Relaxed surfaces of Nb4Al (Fmmm)

Miller indices refer to the conventional cell with roughly a = 3.4 Å, b = 4.5 Å, c = 23.0 Å. A slab's termination, or an adsorbate's site, needn't be the most stable one. Unless it was free, the lattice is the bulk crystal's, which may come from another functional.

A (001) slab (1 Al and 4 Nb atoms), relaxed in RPBE with the first atom held:
5
Lattice="2.8297 0 0 -0.761 2.7254 0 0 0 24.2026" pbc="T T F"
Nb 0 0 12.037
Al 0 0 7.42
Nb 1.034 1.363 9.665
Nb 1.034 1.363 14.445
Nb 0 0 16.745

A (001) slab with O added as an adsorbate (6 Al, 24 Nb and 1 O atoms), relaxed in RPBE with the first 18 atoms held:
31
Lattice="4.1373 5.4508 0 -6.4204 2.7254 0 0 0 24.2026" pbc="T T F"
Al 0 0 6.17
Al -3.591 2.725 6.17
Al -0.761 2.725 6.17
Al 2.069 2.725 6.17
Al -1.522 5.451 6.17
Al 1.308 5.451 6.17
Nb -1.795 1.363 8.415
Nb 1.034 1.363 8.415
Nb -2.556 4.088 8.415
Nb 0.273 4.088 8.415
Nb 3.103 4.088 8.415
Nb -0.488 6.814 8.415
Nb 0 0 10.787
Nb -3.591 2.725 10.787
Nb -0.761 2.725 10.787
Nb 2.069 2.725 10.787
Nb -1.522 5.451 10.787
Nb 1.308 5.451 10.787
Nb 3.103 4.088 13.15
Nb -1.806 1.37 13.214
Nb 1.032 1.362 13.172
Nb -2.549 4.079 13.215
Nb 0.273 4.086 13.208
Nb -0.489 6.816 13.21
Nb -3.598 2.744 15.546
Nb -0.761 2.702 15.548
Nb 2.067 2.724 15.521
Nb -1.514 5.432 15.485
Nb 1.301 5.47 15.48
Nb 4.136 5.451 15.522
O 1.01 1.38 16.658

A (010) slab (4 Al and 16 Nb atoms), relaxed in RPBE:
20
Lattice="3.4216 0 0 -1.7108 11.6628 0 0 0 21.5419" pbc="T T F"
Nb 0 4.649 7.448
Nb 1.711 7.014 7.448
Al 0 0 7.456
Nb 1.711 2.381 7.468
Nb 0 9.282 7.468
Nb 0 2.246 9.586
Nb 1.711 4.633 9.629
Nb 0 7.029 9.629
Nb 1.711 9.417 9.586
Al 1.711 0 9.659
Al 0 0 11.883
Nb 0 4.633 11.913
Nb 1.711 7.029 11.913
Nb 1.711 2.246 11.956
Nb 0 9.417 11.956
Al 1.711 0 14.085
Nb 0 2.381 14.074
Nb 1.711 4.649 14.093
Nb 0 7.014 14.093
Nb 1.711 9.282 14.074

A (010) slab with O added as an adsorbate (8 Al, 32 Nb and 1 O atoms), relaxed in RPBE with the first 20 atoms held:
41
Lattice="6.8431 0 0 -1.7108 11.6628 0 0 0 21.5419" pbc="T T F"
Al 0 0 6.206
Al 3.422 0 6.206
Nb 1.711 2.381 6.218
Nb 5.132 2.381 6.218
Nb 0 4.649 6.198
Nb 3.422 4.649 6.198
Nb 1.711 7.014 6.198
Nb 5.132 7.014 6.198
Nb 0 9.282 6.218
Nb 3.422 9.282 6.218
Nb 0 2.246 8.336
Nb 3.422 2.246 8.336
Nb 1.711 9.417 8.336
Nb 5.132 9.417 8.336
Al 1.711 0 8.409
Al 5.132 0 8.409
Nb 1.711 4.633 8.379
Nb 5.132 4.633 8.379
Nb 0 7.029 8.379
Nb 3.422 7.029 8.379
Al 3.42 0.001 10.576
Nb 1.707 2.233 10.685
Nb 5.135 2.238 10.691
Nb 0 4.624 10.653
Nb 3.42 4.645 10.656
Nb 1.713 7.009 10.678
Nb 5.133 7.024 10.68
Nb 0.007 9.415 10.683
Nb 3.418 9.426 10.674
Al -1.709 11.658 10.674
Nb 3.411 2.409 12.743
Nb -0.01 7.088 12.821
Nb 1.727 9.271 12.813
Nb 5.126 9.36 12.791
Al 0.09 11.635 12.813
Al 3.333 11.642 12.813
Nb 0.006 2.162 12.902
Nb 1.619 4.648 12.906
Nb 5.226 4.661 12.905
Nb 3.437 7.069 12.879
O -0.006 3.891 13.994

A (115) slab (4 Al and 16 Nb atoms), relaxed in RPBE:
20
Lattice="2.8297 0 0 0.4878 13.5073 0 0 0 21.933" pbc="T T F"
Al 0.807 9.321 7.359
Nb 2.153 6.747 7.512
Nb 2.696 12.06 7.501
Nb 1.393 1.294 7.577
Nb 0.458 4.034 7.58
Nb 1.978 10.606 9.673
Nb 2.394 2.666 9.825
Nb 1.355 5.447 9.834
Al 3.072 8.016 9.774
Nb 1.003 13.387 9.772
Nb 1.261 9.195 12.099
Nb 3.051 11.976 12.108
Nb 1.613 1.254 12.161
Al 2.373 6.626 12.159
Nb 0.637 4.035 12.26
Nb 2.749 2.582 14.432
Nb 0.462 7.894 14.421
Nb 2.157 10.607 14.353
Nb 1.222 13.347 14.356
Al 1.808 5.321 14.574

A (115) slab with O added as an adsorbate (12 Al, 48 Nb and 1 O atoms), relaxed in RPBE with the first 30 atoms held:
61
Lattice="8.489 0 0 0.4878 13.5073 0 0 0 21.933" pbc="T T F"
Al 0.807 9.321 6.109
Al 3.637 9.321 6.109
Al 6.466 9.321 6.109
Nb 1.393 1.294 6.327
Nb 4.223 1.294 6.327
Nb 7.053 1.294 6.327
Nb 0.458 4.034 6.33
Nb 3.287 4.034 6.33
Nb 6.117 4.034 6.33
Nb 2.153 6.747 6.262
Nb 4.983 6.747 6.262
Nb 7.813 6.747 6.262
Nb 2.696 12.06 6.251
Nb 5.526 12.06 6.251
Nb 8.356 12.06 6.251
Nb 1.978 10.606 8.423
Nb 4.808 10.606 8.423
Nb 7.638 10.606 8.423
Al 3.072 8.016 8.524
Al 5.902 8.016 8.524
Al 8.731 8.016 8.524
Nb 1.003 13.387 8.522
Nb 3.832 13.387 8.522
Nb 6.662 13.387 8.522
Nb 2.394 2.666 8.575
Nb 5.224 2.666 8.575
Nb 8.054 2.666 8.575
Nb 1.355 5.447 8.584
Nb 4.184 5.447 8.584
Nb 7.014 5.447 8.584
Nb 3.039 11.976 10.844
Nb 5.873 11.974 10.842
Nb 1.601 1.249 10.896
Nb 4.424 1.246 10.897
Nb 7.262 1.245 10.905
Al 2.39 6.623 10.909
Al 5.215 6.614 10.926
Al 8.051 6.63 10.908
Nb 1.269 9.183 10.864
Nb 4.088 9.184 10.858
Nb 6.915 9.195 10.858
Nb 8.708 11.971 10.868
Nb 0.634 4.019 10.993
Nb 3.465 4.029 11.008
Nb 6.295 4.018 10.996
Nb 4.997 10.588 13.063
Nb 7.738 10.667 13.075
Nb 3.997 13.297 13.091
Nb 6.844 13.344 13.114
Nb 1.203 13.37 13.123
Nb 2.735 2.545 13.175
Nb 5.575 2.56 13.169
Nb 8.401 2.575 13.176
Nb 3.336 7.781 13.24
Nb 0.49 7.902 13.217
Nb 6.128 7.878 13.191
Nb 2.159 10.547 13.2
Al 1.818 5.285 13.271
Al 4.674 5.276 13.328
Al 7.487 5.326 13.29
O 1.956 8.859 14.341

A (115) slab with O added as an adsorbate (12 Al, 48 Nb and 1 O atoms), relaxed in RPBE with the first 30 atoms held:
61
Lattice="8.489 0 0 0.4878 13.5073 0 0 0 21.933" pbc="T T F"
Al 0.807 9.321 6.109
Al 3.637 9.321 6.109
Al 6.466 9.321 6.109
Nb 1.393 1.294 6.327
Nb 4.223 1.294 6.327
Nb 7.053 1.294 6.327
Nb 0.458 4.034 6.33
Nb 3.287 4.034 6.33
Nb 6.117 4.034 6.33
Nb 2.153 6.747 6.262
Nb 4.983 6.747 6.262
Nb 7.813 6.747 6.262
Nb 2.696 12.06 6.251
Nb 5.526 12.06 6.251
Nb 8.356 12.06 6.251
Nb 1.978 10.606 8.423
Nb 4.808 10.606 8.423
Nb 7.638 10.606 8.423
Al 3.072 8.016 8.524
Al 5.902 8.016 8.524
Al 8.731 8.016 8.524
Nb 1.003 13.387 8.522
Nb 3.832 13.387 8.522
Nb 6.662 13.387 8.522
Nb 2.394 2.666 8.575
Nb 5.224 2.666 8.575
Nb 8.054 2.666 8.575
Nb 1.355 5.447 8.584
Nb 4.184 5.447 8.584
Nb 7.014 5.447 8.584
Nb 1.279 9.194 10.839
Nb 4.106 9.192 10.837
Nb 6.929 9.196 10.842
Nb 8.721 11.964 10.843
Nb 1.581 1.258 10.902
Nb 4.417 1.267 10.93
Nb 7.258 1.255 10.912
Al 2.408 6.638 10.894
Al 5.234 6.634 10.884
Al 8.064 6.633 10.891
Nb 3.063 11.978 10.857
Nb 5.877 11.977 10.861
Nb 0.612 4.025 11.017
Nb 3.449 4.049 11.028
Nb 6.277 4.049 10.973
Nb 2.229 10.629 13.083
Nb 5.006 10.592 13.127
Nb 7.869 10.582 13.11
Nb 6.95 13.25 13.052
Nb 1.246 13.36 13.078
Nb 5.47 2.485 13.24
Nb 8.291 2.58 13.224
Nb 0.433 7.932 13.17
Nb 3.298 7.931 13.175
Nb 6.099 7.914 13.17
Nb 4.075 13.434 13.239
Nb 2.496 2.631 13.254
Al 4.66 5.337 13.251
Al 1.79 5.381 13.288
Al 7.449 5.35 13.27
O 3.944 1.634 14.359
